Relaxed point defects in YAl3N4 (Cm)

Each is one defect in a periodic cell, named by the atoms that it adds and removes. Nearby atoms may have rearranged, and its site needn't be the most stable one. Unless it was free, the lattice is the bulk crystal's, which may come from another functional.

One interstitial C atom (Al24CN32Y8, net moment 2 μB), relaxed in r2SCAN with the lattice free:
65
Lattice="2.7084 -6.5333 -5.1409 -2.7084 -6.5333 5.1409 -17.2286 0 10.3155" pbc="T T T"
Al 1.377 -8.139 -2.643
Al 1.377 -4.902 -2.643
N -1.957 -6.52 -1.122
Al -2.767 -8.205 -0.538
Al -2.767 -4.836 -0.538
Y -0.017 -6.52 -0.029
N -5.724 -6.52 1.428
N -3.087 -11.431 1.5
N -3.097 -8.189 1.458
N -3.097 -4.852 1.458
N -3.087 -1.61 1.5
Al -4.053 -9.807 2.134
Al -4.053 -3.234 2.134
Al -4.003 -6.52 2.158
Al -1.338 -8.193 2.379
Al -1.338 -4.848 2.379
Al -7.216 -6.52 2.532
N -7.101 -8.141 3.55
N -7.101 -4.9 3.55
N -7.068 -11.369 3.612
N -7.068 -1.672 3.612
N -10.464 -8.185 3.876
N -10.464 -4.856 3.876
N -4.584 -9.764 4.027
N -4.584 -3.277 4.027
Al -11.372 -6.52 4.101
N -4.517 -6.52 4.059
Al -5.469 -8.127 4.565
Al -5.469 -4.914 4.565
Y -8.595 -11.419 5.203
Y -8.64 -8.139 5.154
Y -14.301 -6.52 5.155
Y -8.64 -4.902 5.154
Y -8.595 -1.622 5.203
C -11.831 -6.52 5.967
N -8.472 -9.762 6.536
N -8.486 -6.52 6.549
N -8.472 -3.279 6.536
N -14.364 -8.125 6.582
N -14.364 -4.916 6.582
N -11.676 -9.731 6.652
N -11.676 -3.31 6.652
Al -12.618 -11.379 7.193
Al -12.618 -1.661 7.193
N -11.684 -6.52 7.309
Al -6.763 -6.52 7.27
Al -12.728 -8.237 7.432
Al -12.728 -4.804 7.432
Al -9.917 -9.784 7.692
Al -9.917 -3.257 7.692
Al -9.734 -6.52 7.898
N -15.725 -9.812 8.638
N -15.725 -3.229 8.638
N -15.732 -6.52 8.697
N -13.261 -8.2 9.274
N -13.261 -4.841 9.274
Al -14.122 -9.846 9.687
Al -14.127 -6.52 9.741
Al -14.122 -3.195 9.687
Y -17.183 -9.854 10.288
Y -17.183 -3.187 10.288
N -17.051 -8.194 11.593
N -17.051 -4.847 11.593
N -14.385 -6.52 11.761
N -18.47 -6.52 13.544
